Relaxed surfaces of HS6ZnCd5Cl (Pmn21)

Miller indices refer to the conventional cell with roughly a = 4.1 Å, b = 38.8 Å, c = 4.1 Å. A slab's termination, or an adsorbate's site, needn't be the most stable one. Unless it was free, the lattice is the bulk crystal's, which may come from another functional.

A (010) slab (10 Cd, 2 Cl, 2 H, 12 S and 2 Zn atoms), relaxed in r2SCAN+rVV10:
28
Lattice="4.0593 0 0 0 4.0643 0 0 0 51.7833" pbc="T T F"
Cl 3.825 0 7.153
Cd 1.795 0 8.607
S 1.795 2.032 10.097
Cd 3.825 2.032 11.602
S 3.825 0 13.104
Cd 1.795 0 14.609
S 1.795 2.032 16.112
Cd 3.825 2.032 17.616
S 3.826 0 19.118
Cd 1.797 0 20.623
S 1.793 2.032 22.13
Zn 3.819 2.032 23.34
S 3.943 0 24.563
H 2.704 0 25.094
H 0.674 2.032 26.69
S 1.913 2.032 27.22
Zn 1.789 0 28.444
S 3.823 0 29.654
Cd 3.827 2.032 31.161
S 1.796 2.032 32.665
Cd 1.795 0 34.167
S 3.825 0 35.672
Cd 3.825 2.032 37.174
S 1.795 2.032 38.679
Cd 1.795 0 40.182
S 3.825 0 41.686
Cd 3.825 2.032 43.176
Cl 1.795 2.032 44.631

A (010) slab (10 Cd, 2 Cl, 2 H, 12 S and 2 Zn atoms), relaxed in r2SCAN+rVV10:
28
Lattice="4.0593 0 0 0 4.0643 0 0 0 52.2365" pbc="T T F"
H 0.674 2.032 7.192
S 1.917 2.032 7.713
Zn 1.792 0 8.947
S 3.824 0 10.158
Cd 3.826 2.032 11.663
S 1.795 2.032 13.167
Cd 1.794 0 14.669
S 3.824 0 16.171
Cd 3.824 2.032 17.672
S 1.794 2.032 19.174
Cd 1.795 0 20.674
S 3.824 0 22.177
Cd 3.824 2.032 23.663
Cl 1.795 2.032 25.096
Cl 3.825 0 27.141
Cd 1.795 0 28.573
S 1.795 2.032 30.06
Cd 3.824 2.032 31.562
S 3.824 0 33.062
Cd 1.794 0 34.565
S 1.794 2.032 36.066
Cd 3.824 2.032 37.567
S 3.825 0 39.069
Cd 1.796 0 40.574
S 1.794 2.032 42.079
Zn 3.821 2.032 43.289
S 3.946 0 44.524
H 2.704 0 45.044

A (010) slab (20 Cd, 4 Cl, 4 H, 24 S and 4 Zn atoms), relaxed in r2SCAN+rVV10 with the first 30 atoms held:
56
Lattice="4.0593 0 0 0 4.0643 0 0 0 91.2269" pbc="T T F"
H 2.705 0 25.098
H 0.675 2.032 26.685
S 1.914 2.032 27.216
Zn 1.789 0 28.438
S 3.822 0 29.649
Cd 3.826 2.032 31.155
S 1.796 2.032 32.658
Cd 1.795 0 34.16
S 3.825 0 35.663
Cd 3.825 2.032 37.165
S 1.795 2.032 38.669
Cd 1.795 0 40.17
S 3.825 0 41.672
Cd 3.825 2.032 43.16
Cl 1.795 2.032 44.593
Cl 3.825 0 46.634
Cd 1.795 0 48.067
S 1.795 2.032 49.555
Cd 3.825 2.032 51.057
S 3.825 0 52.558
Cd 1.795 0 54.062
S 1.795 2.032 55.564
Cd 3.825 2.032 57.067
S 3.826 0 58.569
Cd 1.797 0 60.072
S 1.793 2.032 61.578
Zn 3.819 2.032 62.789
S 3.944 0 64.011
H 2.705 0 64.542
H 0.675 2.032 66.129
Cl 3.825 0 7.153
Cd 1.795 0 8.607
S 1.795 2.032 10.097
Cd 3.825 2.032 11.602
S 3.825 0 13.104
Cd 1.795 0 14.609
S 1.795 2.032 16.112
Cd 3.825 2.032 17.616
S 3.826 0 19.118
Cd 1.797 0 20.623
S 1.793 2.032 22.13
Zn 3.819 2.032 23.34
S 3.943 0 24.563
S 1.913 2.032 66.664
Zn 1.789 0 67.887
S 3.823 0 69.097
Cd 3.827 2.032 70.604
S 1.796 2.032 72.108
Cd 1.795 0 73.611
S 3.825 0 75.115
Cd 3.825 2.032 76.618
S 1.795 2.032 78.123
Cd 1.795 0 79.625
S 3.825 0 81.13
Cd 3.825 2.032 82.62
Cl 1.795 2.032 84.074
